Relaxed structures: Cmc21 Si2N2O(100) on P42/mnm SnO2(100)

3 cells of Si2N2O(100) on 5 of SnO2(100), with [001] along [010]; the film is strained by −2.0% and −2.7% in the plane and +1.0% along its normal. The learned potential PET-MAD placed the film on the substrate, for up to three pairs of terminations. DFT then relaxed up to 6 Å on each side of the interface, with the rest of the substrate held and the rest of the film rigid, and the same atoms of each slab alone.

The interface (60 N, 110 O, 60 Si and 40 Sn atoms), relaxed in r2SCAN+rVV10:
270
Lattice="0 4.7519 0 -16.0241 0 0 0 0 56" pbc="T T F"
O -12.82 1.725 7.265
O -9.615 1.725 7.265
O -6.41 1.725 7.265
O -3.206 1.725 7.265
O -0.001 1.725 7.265
Sn -14.423 2.321 8.299
Sn -11.218 2.321 8.299
Sn -8.013 2.321 8.299
Sn -4.808 2.321 8.299
Sn -1.603 2.321 8.299
O -12.819 3.425 9.158
O -9.614 3.425 9.158
O -6.41 3.425 9.158
O -3.205 3.425 9.158
O 0 3.425 9.158
O -14.423 0.973 9.816
O -11.218 0.973 9.816
O -8.013 0.973 9.816
O -4.809 0.973 9.816
O -1.604 0.973 9.816
Sn -12.821 0.005 10.701
Sn -9.616 0.005 10.701
Sn -6.411 0.005 10.701
Sn -3.206 0.005 10.701
Sn -0.001 0.005 10.701
O -14.423 3.822 11.608
O -11.218 3.822 11.608
O -8.013 3.822 11.608
O -4.809 3.822 11.608
O -1.604 3.822 11.608
O -12.819 1.451 12.16
O -9.614 1.451 12.16
O -6.41 1.451 12.16
O -3.205 1.451 12.16
O 0 1.451 12.16
Sn -14.422 2.376 13.073
Sn -11.217 2.376 13.073
Sn -8.012 2.376 13.073
Sn -4.807 2.376 13.073
Sn -1.602 2.376 13.073
O -12.819 3.3 13.996
O -9.614 3.3 13.996
O -6.41 3.3 13.996
O -3.205 3.3 13.996
O 0 3.3 13.996
O -14.422 0.923 14.525
O -11.217 0.923 14.525
O -8.012 0.923 14.525
O -4.807 0.923 14.525
O -1.602 0.923 14.525
Sn -12.819 0 15.449
Sn -9.614 0 15.449
Sn -6.41 0 15.449
Sn -3.205 0 15.449
Sn 0 0 15.449
O -14.422 3.828 16.372
O -11.217 3.828 16.372
O -8.012 3.828 16.372
O -4.807 3.828 16.372
O -1.602 3.828 16.372
O -12.819 1.452 16.901
O -9.614 1.452 16.901
O -6.41 1.452 16.901
O -3.205 1.452 16.901
O 0 1.452 16.901
Sn -14.422 2.376 17.825
Sn -11.217 2.376 17.825
Sn -8.012 2.376 17.825
Sn -4.807 2.376 17.825
Sn -1.602 2.376 17.825
O -12.819 3.3 18.748
O -9.614 3.3 18.748
O -6.41 3.3 18.748
O -3.205 3.3 18.748
O 0 3.3 18.748
O -14.422 0.923 19.277
O -11.217 0.923 19.277
O -8.012 0.923 19.277
O -4.807 0.923 19.277
O -1.602 0.923 19.277
Sn -12.819 0 20.201
Sn -9.614 0 20.201
Sn -6.41 0 20.201
Sn -3.205 0 20.201
Sn 0 0 20.201
O -14.414 3.844 21.116
O -8.043 3.829 21.146
O -4.812 3.834 21.117
O -1.596 3.827 21.122
O -11.191 3.847 21.154
O -6.414 1.438 21.649
O -12.8 1.47 21.61
O -3.184 1.468 21.638
O -0.027 1.473 21.633
O -9.616 1.443 21.707
Sn -14.454 2.398 22.529
Sn -8.011 2.335 22.571
Sn -11.215 2.361 22.562
Sn -4.756 2.414 22.569
Sn -1.603 2.369 22.624
O -12.787 3.247 23.442
O -6.458 3.261 23.416
O -3.147 3.347 23.505
O -0.01 3.309 23.525
O -9.61 3.254 23.688
O -14.414 0.887 23.824
O -4.785 0.958 23.929
O -11.255 0.904 24.048
O -7.991 0.857 24.087
O -1.615 0.918 24.15
Sn -12.91 4.715 24.782
Sn -6.285 4.694 24.782
Sn -15.953 0.027 25.007
Sn -9.651 0.063 25.025
Sn -3.231 0.03 25.095
O -4.811 3.691 25.603
O -14.318 3.883 25.803
O -11.48 4.056 26.106
O -15.526 1.565 26.213
O -1.533 4.064 26.227
O -9.562 1.508 26.346
O -7.378 4.131 26.362
O -3.807 1.393 26.472
Si -4.7 1.348 27.814
Si -15.603 1.394 27.804
Si -6.554 3.748 27.78
Si -11.693 3.753 27.766
Si -10.056 1.36 27.893
Si -1.228 3.77 27.856
N -6.307 2.055 28.004
N -11.617 2.084 28.095
N -1.072 2.131 28.23
N -15.749 4.494 28.244
N -5.06 4.47 28.222
N -10.244 4.468 28.284
N -12.976 4.479 28.651
N -14.341 2.097 28.762
N -8.93 2.086 28.945
N -2.397 4.495 28.86
N -3.748 2.089 29.045
N -7.581 4.438 28.983
Si -12.821 1.376 29.122
Si -14.491 3.759 29.127
Si -7.375 1.366 29.203
Si -2.199 1.395 29.258
Si -9.092 3.743 29.293
Si -3.904 3.763 29.25
O -12.429 1.608 30.699
O -14.732 4.03 30.723
O -6.974 1.694 30.754
O -1.662 1.652 30.769
O -9.558 4.059 30.803
O -4.211 4.116 30.803
Si -12.75 1.375 32.301
Si -7.409 1.375 32.301
Si -2.067 1.375 32.301
Si -14.421 3.75 32.301
Si -9.08 3.75 32.301
Si -3.739 3.75 32.301
N -14.271 2.089 32.641
N -8.93 2.089 32.641
N -3.588 2.089 32.641
N -12.906 4.466 32.646
N -7.565 4.466 32.646
N -2.223 4.466 32.646
N -11.6 2.089 33.342
N -6.258 2.089 33.342
N -0.917 2.089 33.342
N -15.576 4.466 33.337
N -10.235 4.466 33.337
N -4.894 4.466 33.337
Si -15.421 1.374 33.682
Si -10.079 1.374 33.682
Si -4.738 1.374 33.682
Si -11.751 3.75 33.68
Si -6.41 3.75 33.68
Si -1.069 3.75 33.68
O -15.03 1.663 35.233
O -9.688 1.663 35.233
O -4.347 1.663 35.233
O -12.131 4.034 35.233
O -6.789 4.034 35.233
O -1.448 4.034 35.233
Si -15.421 1.375 36.784
Si -10.079 1.375 36.784
Si -4.738 1.375 36.784
Si -11.751 3.75 36.785
Si -6.41 3.75 36.785
Si -1.068 3.75 36.785
N -11.6 2.089 37.124
N -6.259 2.089 37.124
N -0.917 2.089 37.124
N -15.577 4.466 37.129
N -10.235 4.466 37.129
N -4.894 4.466 37.129
N -14.27 2.089 37.825
N -8.929 2.089 37.825
N -3.587 2.089 37.825
N -12.906 4.466 37.82
N -7.564 4.466 37.82
N -2.223 4.466 37.82
Si -12.75 1.374 38.165
Si -7.409 1.374 38.165
Si -2.067 1.374 38.165
Si -14.422 3.75 38.163
Si -9.081 3.75 38.163
Si -3.739 3.75 38.163
O -12.359 1.663 39.716
O -7.018 1.663 39.716
O -1.676 1.663 39.716
O -14.801 4.034 39.715
O -9.46 4.034 39.715
O -4.119 4.034 39.715
Si -12.75 1.375 41.267
Si -7.409 1.375 41.267
Si -2.067 1.375 41.267
Si -14.421 3.75 41.268
Si -9.08 3.75 41.268
Si -3.739 3.75 41.268
N -14.271 2.089 41.607
N -8.93 2.089 41.607
N -3.588 2.089 41.607
N -12.906 4.466 41.612
N -7.565 4.466 41.612
N -2.223 4.466 41.612
N -11.6 2.089 42.308
N -6.258 2.089 42.308
N -0.917 2.089 42.308
N -15.576 4.466 42.303
N -10.235 4.466 42.303
N -4.894 4.466 42.303
Si -15.421 1.374 42.648
Si -10.079 1.374 42.648
Si -4.738 1.374 42.648
Si -11.751 3.75 42.646
Si -6.41 3.75 42.646
Si -1.069 3.75 42.646
O -15.03 1.696 44.193
O -9.689 1.696 44.193
O -4.348 1.696 44.193
O -12.159 4.013 44.198
O -6.818 4.013 44.198
O -1.477 4.013 44.198
Si -15.385 1.339 45.74
Si -10.044 1.339 45.74
Si -4.702 1.339 45.74
Si -11.692 3.76 45.734
Si -6.35 3.76 45.734
Si -1.009 3.76 45.734
N -15.507 4.431 46.001
N -10.166 4.431 46.001
N -4.825 4.431 46.001
N -11.552 2.092 46.108
N -6.211 2.092 46.108
N -0.87 2.092 46.108
Si -12.83 1.315 46.794
Si -7.489 1.315 46.794
Si -2.148 1.315 46.794
N -14.266 2.106 46.788
N -8.925 2.106 46.788
N -3.584 2.106 46.788
N -12.872 4.434 46.774
N -7.531 4.434 46.774
N -2.189 4.434 46.774
Si -14.479 3.789 47.306
Si -9.138 3.789 47.306
Si -3.796 3.789 47.306
O -14.86 4.136 48.734
O -9.518 4.136 48.734
O -4.177 4.136 48.734

The strained slab of Cmc21 Si2N2O(100) alone (60 N, 30 O and 60 Si atoms), relaxed in r2SCAN+rVV10:
150
Lattice="0 4.7519 0 -16.0241 0 0 0 0 35.84" pbc="T T F"
O -14.913 1.752 6.688
O -9.572 1.751 6.689
O -4.231 1.752 6.689
Si -15.355 1.399 8.095
Si -10.013 1.399 8.095
Si -4.672 1.399 8.096
N -11.622 2.043 8.614
N -6.281 2.043 8.614
N -0.939 2.044 8.614
Si -11.668 3.676 8.582
Si -6.326 3.676 8.582
Si -0.985 3.677 8.582
N -15.579 4.473 8.621
N -10.239 4.473 8.621
N -4.897 4.473 8.621
N -12.945 4.456 9.28
N -7.604 4.455 9.28
N -2.262 4.456 9.28
N -14.334 2.042 9.418
N -8.993 2.042 9.418
N -3.651 2.042 9.418
Si -12.802 1.372 9.66
Si -7.461 1.372 9.66
Si -2.119 1.372 9.66
Si -14.453 3.706 9.657
Si -9.112 3.706 9.657
Si -3.77 3.706 9.657
O -12.32 1.624 11.197
O -6.979 1.624 11.197
O -1.637 1.624 11.197
O -14.802 4.069 11.205
O -9.46 4.069 11.205
O -4.119 4.069 11.205
Si -12.739 1.365 12.748
Si -7.397 1.365 12.748
Si -2.056 1.365 12.748
Si -14.41 3.74 12.748
Si -9.069 3.74 12.748
Si -3.727 3.74 12.748
N -14.259 2.079 13.088
N -8.918 2.079 13.088
N -3.576 2.079 13.088
N -12.894 4.456 13.092
N -7.553 4.456 13.092
N -2.212 4.456 13.092
N -11.588 2.079 13.789
N -6.246 2.079 13.789
N -0.905 2.079 13.789
N -15.565 4.455 13.783
N -10.223 4.455 13.783
N -4.882 4.455 13.783
Si -15.409 1.364 14.129
Si -10.068 1.364 14.129
Si -4.726 1.364 14.129
Si -11.74 3.74 14.127
Si -6.398 3.74 14.127
Si -1.057 3.74 14.127
O -15.018 1.652 15.68
O -9.677 1.652 15.68
O -4.335 1.652 15.68
O -12.119 4.023 15.679
O -6.778 4.023 15.679
O -1.436 4.023 15.679
Si -15.409 1.365 17.231
Si -10.068 1.365 17.231
Si -4.726 1.365 17.231
Si -11.739 3.74 17.231
Si -6.398 3.74 17.231
Si -1.056 3.74 17.231
N -11.588 2.079 17.571
N -6.247 2.079 17.571
N -0.906 2.079 17.571
N -15.565 4.456 17.576
N -10.224 4.456 17.576
N -4.882 4.456 17.576
N -14.258 2.079 18.272
N -8.917 2.079 18.272
N -3.576 2.079 18.272
N -12.894 4.455 18.266
N -7.553 4.455 18.266
N -2.211 4.455 18.266
Si -12.738 1.364 18.612
Si -7.397 1.364 18.612
Si -2.055 1.364 18.612
Si -14.41 3.74 18.61
Si -9.069 3.74 18.61
Si -3.728 3.74 18.61
O -12.347 1.652 20.163
O -7.006 1.652 20.163
O -1.665 1.652 20.163
O -14.79 4.023 20.162
O -9.448 4.023 20.162
O -4.107 4.023 20.162
Si -12.739 1.365 21.714
Si -7.397 1.365 21.714
Si -2.056 1.365 21.714
Si -14.41 3.74 21.714
Si -9.069 3.74 21.714
Si -3.727 3.74 21.714
N -14.259 2.079 22.054
N -8.918 2.079 22.054
N -3.576 2.079 22.054
N -12.894 4.456 22.059
N -7.553 4.456 22.059
N -2.212 4.456 22.059
N -15.565 4.455 22.749
N -10.223 4.455 22.749
N -4.882 4.455 22.749
N -11.588 2.079 22.755
N -6.246 2.079 22.755
N -0.905 2.079 22.755
Si -15.409 1.364 23.095
Si -10.068 1.364 23.095
Si -4.726 1.364 23.095
Si -11.74 3.74 23.093
Si -6.398 3.74 23.093
Si -1.057 3.74 23.093
O -15.019 1.686 24.64
O -9.677 1.686 24.64
O -4.336 1.686 24.64
O -12.148 4.003 24.644
O -6.806 4.003 24.644
O -1.465 4.003 24.644
Si -15.374 1.329 26.186
Si -10.032 1.329 26.186
Si -4.691 1.329 26.186
Si -11.68 3.749 26.181
Si -6.339 3.749 26.181
Si -0.997 3.749 26.181
N -15.496 4.421 26.447
N -10.154 4.421 26.447
N -4.813 4.421 26.447
N -11.54 2.081 26.555
N -6.199 2.081 26.555
N -0.858 2.081 26.555
Si -12.819 1.304 27.241
Si -7.477 1.304 27.241
Si -2.136 1.304 27.241
N -14.255 2.095 27.234
N -8.913 2.095 27.234
N -3.572 2.095 27.234
N -12.861 4.423 27.221
N -7.519 4.423 27.221
N -2.178 4.423 27.221
Si -14.467 3.779 27.753
Si -9.126 3.779 27.753
Si -3.785 3.779 27.753
O -14.848 4.125 29.181
O -9.506 4.125 29.181
O -4.165 4.125 29.181
